Relaxed structures: Fm-3m Al(111) on Fm-3m K2SiF6(111)

4 cells of Al(111) on 1 of K2SiF6(111), with [01-1] along [10-1]; the film is strained by −0.6% and −0.6% in the plane and +0.7% along its normal. The learned potential PET-MAD placed the film on the substrate, for up to three pairs of terminations. DFT then relaxed up to 6 Å on each side of the interface, with the rest of the substrate held and the rest of the film rigid, and the same atoms of each slab alone.

The interface (Al24F24K8Si4), relaxed in r2SCAN+rVV10:
60
Lattice="5.5895 0 0 -2.7947 4.8406 0 0 0 44.8" pbc="T T F"
K -0.003 3.221 7.082
F 1.202 0.691 7.185
F 4.378 0.693 7.187
F 2.79 3.443 7.186
Si 2.79 4.837 8.142
F -0.004 1.377 9.135
F -1.604 4.145 9.135
F 1.594 4.147 9.136
K 2.792 1.609 9.35
K 0 0 11.643
F 2.795 0.226 11.803
F 1.593 2.307 11.803
F 3.996 2.307 11.803
Si 2.795 1.613 12.784
F 1.593 0.92 13.765
F 3.996 0.92 13.765
F 2.795 3.001 13.765
K 0 3.227 13.925
K 2.795 1.613 16.207
F 0 1.84 16.367
F -1.201 3.921 16.367
F 1.201 3.921 16.367
Si 0 3.227 17.348
F -1.201 2.534 18.329
F 1.201 2.534 18.329
F 0 4.614 18.329
K 0 0 18.489
K 0.001 3.232 20.76
F 1.197 0.694 20.928
F 4.396 0.695 20.926
F 2.796 3.465 20.928
Si 0 0.005 21.927
F 0 1.402 22.875
K 2.796 1.619 22.911
F -1.586 4.149 22.878
F 1.585 4.149 22.876
Al -0.056 1.654 26.249
Al -1.451 4.071 26.249
Al 1.339 4.072 26.249
Al 2.737 1.653 26.359
Al 2.728 0.04 28.63
Al 5.52 0.047 28.615
Al 1.324 2.47 28.627
Al 4.13 2.469 28.63
Al 1.31 0.864 30.941
Al 4.105 0.864 30.941
Al -0.087 3.284 30.941
Al 2.708 3.284 30.941
Al -0.087 1.671 33.253
Al 2.708 1.671 33.253
Al -1.484 4.091 33.253
Al 1.31 4.091 33.253
Al 2.712 0.057 35.56
Al 5.507 0.057 35.56
Al 1.315 2.477 35.56
Al 4.109 2.477 35.56
Al 1.318 0.858 37.887
Al 4.112 0.858 37.887
Al -0.08 3.278 37.887
Al 2.715 3.278 37.887

The strained slab of Fm-3m Al(111) alone (Al24), relaxed in r2SCAN+rVV10:
24
Lattice="5.5895 0 0 -2.7947 4.8406 0 0 0 25.6" pbc="T T F"
Al -0.07 1.654 7.011
Al 2.725 1.654 7.011
Al -1.467 4.074 7.011
Al 1.327 4.074 7.011
Al 2.728 0.046 9.338
Al 5.523 0.046 9.338
Al 1.331 2.467 9.338
Al 4.125 2.467 9.338
Al 1.329 0.857 11.644
Al 4.124 0.857 11.644
Al -0.068 3.277 11.644
Al 2.727 3.277 11.644
Al -0.068 1.664 13.956
Al 2.727 1.664 13.956
Al -1.466 4.084 13.956
Al 1.329 4.084 13.956
Al 2.731 0.05 16.262
Al 5.526 0.05 16.262
Al 1.334 2.47 16.262
Al 4.128 2.47 16.262
Al 1.337 0.851 18.589
Al 4.131 0.851 18.589
Al -0.061 3.271 18.589
Al 2.734 3.271 18.589
